Relaxed structures: Ag(111) on HfGeO4(001) (scheelite structure)

The metal film is strained to fit the substrate, and the learned potential PET-MAD placed it. DFT then relaxed the substrate's upper half and the film's two nearest planes, with the rest of the film rigid.

The substrate's slab alone (12 Ge, 12 Hf and 48 O atoms), relaxed in r2SCAN+rVV10:
72
Lattice="4.8457 0 0 0 14.537 0 0 0 30.3359" pbc="T T F"
O 1.046 1.183 5.5
O 3.799 3.662 5.5
O 1.046 6.029 5.5
O 3.799 8.507 5.5
O 1.046 10.874 5.5
O 3.799 13.353 5.5
Ge 0 2.422 6.219
Ge 0 7.268 6.219
Ge 0 12.114 6.219
Hf 2.423 0 6.467
Hf 2.423 4.845 6.467
Hf 2.423 9.691 6.467
O 3.605 1.541 7.172
O 1.24 3.304 7.172
O 3.605 6.387 7.172
O 1.24 8.149 7.172
O 3.605 11.232 7.172
O 1.24 12.995 7.172
O 1.325 0.839 8.188
O 3.52 4.006 8.188
O 1.325 5.685 8.188
O 3.52 8.852 8.188
O 1.325 10.53 8.188
O 3.52 13.697 8.188
Ge 0 0 9.004
Hf 2.423 2.423 9.004
Ge 0 4.845 9.004
Hf 2.423 7.268 9.004
Ge 0 9.691 9.004
Hf 2.423 12.114 9.004
O 4.01 1.3 9.865
O 0.836 3.546 9.866
O 4.01 6.145 9.865
O 0.836 8.392 9.866
O 4.01 10.991 9.865
O 0.836 13.237 9.866
O 1.587 1.314 10.798
O 3.259 3.531 10.798
O 1.587 6.16 10.798
O 3.259 8.377 10.798
O 1.587 11.005 10.798
O 3.259 13.223 10.798
Ge 2.422 -0.001 11.643
Hf 0 2.422 11.646
Ge 2.422 4.845 11.643
Hf 0 7.268 11.646
Ge 2.422 9.691 11.643
Hf 0 12.114 11.646
O 3.75 0.838 12.457
O 1.095 4.007 12.457
O 3.75 5.683 12.457
O 1.095 8.853 12.457
O 3.75 10.529 12.457
O 1.095 13.698 12.457
O 1.182 1.541 13.481
O 3.663 3.304 13.481
O 1.182 6.387 13.481
O 3.663 8.149 13.481
O 1.182 11.232 13.481
O 3.663 12.995 13.481
Hf 4.845 0 14.184
Hf 4.845 4.845 14.184
Hf 4.845 9.691 14.184
Ge 2.422 2.422 14.432
Ge 2.422 7.268 14.432
Ge 2.422 12.114 14.432
O 3.468 1.182 15.15
O 1.376 3.663 15.15
O 3.468 6.028 15.15
O 1.376 8.508 15.15
O 3.468 10.873 15.15
O 1.376 13.354 15.15

The strained film alone (40 Ag atoms), relaxed in r2SCAN+rVV10:
40
Lattice="4.8457 0 0 0 14.537 0 0 0 30.3359" pbc="T T F"
Ag 3.28 0.602 17.364
Ag 0.858 2.055 17.364
Ag 3.28 3.509 17.364
Ag 0.858 4.963 17.364
Ag 3.28 6.417 17.364
Ag 0.858 7.87 17.364
Ag 3.28 9.324 17.364
Ag 0.858 10.778 17.364
Ag 3.28 12.231 17.364
Ag 0.858 13.685 17.364
Ag 0.092 0.601 19.737
Ag 2.514 2.055 19.737
Ag 0.092 3.509 19.737
Ag 2.514 4.962 19.737
Ag 0.092 6.416 19.737
Ag 2.514 7.87 19.737
Ag 0.092 9.324 19.737
Ag 2.514 10.777 19.737
Ag 0.092 12.231 19.737
Ag 2.514 13.685 19.737
Ag 1.76 0.603 22.1
Ag 4.183 2.056 22.1
Ag 1.76 3.51 22.1
Ag 4.183 4.964 22.1
Ag 1.76 6.418 22.1
Ag 4.183 7.871 22.1
Ag 1.76 9.325 22.1
Ag 4.183 10.779 22.1
Ag 1.76 12.232 22.1
Ag 4.183 13.686 22.1
Ag 3.375 0.603 24.453
Ag 0.952 2.056 24.453
Ag 3.375 3.51 24.453
Ag 0.952 4.964 24.453
Ag 3.375 6.417 24.453
Ag 0.952 7.871 24.453
Ag 3.375 9.325 24.453
Ag 0.952 10.779 24.453
Ag 3.375 12.232 24.453
Ag 0.952 13.686 24.453
